Relaxed structures from a DFT study of C on Si's site next to P on Si's site in SiC (P63mc); 4H polytype, on the Si site with 4 C at 1.88 to 1.89 Å

They can include metastable forms, forms that only their symmetry keeps from distorting, and reference structures, such as a clean host or a free molecule. Many lattices were held, and may come from another functional. Learned potentials proposed many of the starting structures, and made any amorphous part.

A supercell with the defect (81 C, 1 P and 78 Si atoms, charge +1), relaxed in r2SCAN:
160
Lattice="-6.1558 10.6622 0 7.6948 -2.6655 -10.0772 -12.3116 -5.3311 0" pbc="T T T"
Si -3.061 -5.334 -10.075
Si 0.058 -5.325 -10.056
Si -1.528 -2.666 -10.076
Si 1.577 -2.694 -10.067
Si 4.578 -2.708 -10.071
Si -6.168 0.022 -10.069
Si -3.06 0.009 -10.068
Si -7.703 2.653 -10.063
P -4.605 2.72 -10.062
Si -1.54 2.69 -10.063
C -3.097 5.334 -10.058
Si -0.056 5.315 -10.07
C -3.081 5.332 -8.393
C -6.155 -5.333 -8.192
C -3.075 -5.33 -8.189
C -7.692 -2.661 -8.192
C -4.616 -2.665 -8.19
C -1.54 -2.663 -8.189
C 1.539 -2.662 -8.187
C 4.617 -2.665 -8.191
C -9.237 0.001 -8.188
C -6.155 0.005 -8.189
C -3.078 0 -8.19
C 0.001 0 -8.189
C 3.082 0.004 -8.188
C -10.773 2.667 -8.19
C -7.697 2.668 -8.184
C -4.618 2.671 -8.248
C -1.537 2.664 -8.191
C 1.541 2.666 -8.189
C -6.159 5.335 -8.184
C -0.001 5.331 -8.191
Si -4.617 -6.219 -7.559
Si -6.157 -3.555 -7.562
Si -3.077 -3.554 -7.556
Si -0.002 -3.545 -7.555
Si -7.699 -0.889 -7.556
Si -4.618 -0.891 -7.556
Si -1.535 -0.89 -7.554
Si 1.544 -0.885 -7.558
Si 4.617 -0.888 -7.56
Si -9.242 1.776 -7.553
Si -6.172 1.772 -7.559
Si -3.063 1.769 -7.565
Si 0.006 1.776 -7.557
Si 3.082 1.78 -7.556
Si -7.699 4.446 -7.551
Si 1.536 4.441 -7.558
Si -4.603 4.473 -7.609
Si -1.553 4.454 -7.608
Si -3.077 7.097 -7.606
Si -0.002 7.109 -7.562
C -7.693 -6.218 -5.661
C -6.157 -3.553 -5.666
C -3.079 -3.553 -5.662
C -9.229 -3.549 -5.657
C -10.775 -0.888 -5.665
C -7.694 -0.886 -5.658
C -4.619 -0.889 -5.664
C -1.54 -0.887 -5.66
C 1.542 -0.885 -5.662
C -12.311 1.779 -5.667
C -9.234 1.779 -5.659
C -6.15 1.781 -5.668
C -3.085 1.775 -5.675
C 0 1.779 -5.665
C -10.772 4.445 -5.661
C -7.698 4.446 -5.656
C -4.604 4.446 -5.705
C -1.554 4.45 -5.699
C -6.162 7.113 -5.661
C -3.079 7.095 -5.693
Si -1.542 2.671 -5.055
Si -6.152 5.334 -5.052
Si -3.076 5.333 -5.051
Si -0.006 5.331 -5.054
Si -4.615 7.996 -5.05
Si -1.539 7.995 -5.051
Si -9.229 -5.327 -5.039
Si -6.152 -5.327 -5.044
Si -10.771 -2.663 -5.039
Si -7.688 -2.663 -5.03
Si -4.618 -2.667 -5.049
Si -1.546 -2.662 -5.03
Si -9.236 0 -5.038
Si -6.153 -0.004 -5.031
Si -3.08 -0.007 -5.033
Si 0.001 0.002 -5.039
Si -10.774 2.667 -5.04
Si -7.695 2.668 -5.037
Si -4.613 2.671 -5.049
Si -9.239 5.337 -5.031
C -4.619 -2.67 -3.167
C -12.315 -0.003 -3.16
C 0.002 0 -3.151
C -4.615 2.669 -3.159
C -1.54 2.663 -3.161
C -6.153 5.33 -3.159
C -3.077 5.334 -3.159
C -4.618 7.998 -3.156
C -9.227 -5.327 -3.142
C -10.766 -2.665 -3.148
C -7.679 -2.664 -3.125
C -9.233 -0.001 -3.149
C -6.151 -0.011 -3.134
C -3.083 -0.014 -3.136
C -13.848 2.673 -3.149
C -10.776 2.669 -3.144
C -7.695 2.663 -3.147
C -12.303 5.343 -3.144
C -9.245 5.339 -3.128
C -7.709 7.999 -3.134
Si -10.771 -4.442 -2.52
Si -7.685 -4.445 -2.526
Si -12.31 -1.781 -2.525
Si -9.225 -1.778 -2.518
Si -6.119 -1.794 -2.487
Si -3.114 -1.8 -2.489
Si -13.847 0.892 -2.527
Si -10.775 0.886 -2.526
Si -7.691 0.881 -2.517
Si -4.614 0.891 -2.516
Si -1.542 0.88 -2.523
Si -15.394 3.554 -2.522
Si -12.307 3.573 -2.536
Si -9.234 3.556 -2.518
Si -6.153 3.554 -2.523
Si -3.074 3.556 -2.525
Si -7.692 6.219 -2.519
Si -4.616 6.221 -2.525
Si -10.778 6.252 -2.508
Si -6.164 8.885 -2.521
C -10.761 -4.445 -0.624
C -5.985 -1.874 -0.552
C -12.303 -1.786 -0.627
C -9.191 -1.787 -0.623
C -13.834 0.914 -0.629
C -10.774 0.898 -0.627
C -7.676 0.863 -0.623
C -4.613 0.896 -0.623
C -1.557 0.853 -0.627
C -15.402 3.555 -0.624
C -9.238 3.572 -0.623
C -6.152 3.553 -0.627
C -3.068 3.561 -0.629
C -12.29 3.654 -0.606
C -13.801 6.193 -0.595
C -7.701 6.214 -0.624
C -4.62 6.22 -0.629
C -9.417 8.769 -0.556
C -6.196 8.88 -0.625
C -10.813 6.378 -0.545
Si -15.385 0.011 -0.003
Si -12.309 -0.002 -0.001
Si -1.542 2.649 -0.003
Si -7.683 2.661 0.001
Si -4.61 2.671 0.001
Si -6.157 5.328 0.001
Si -4.642 7.992 0.001
Si -6.162 10.655 0
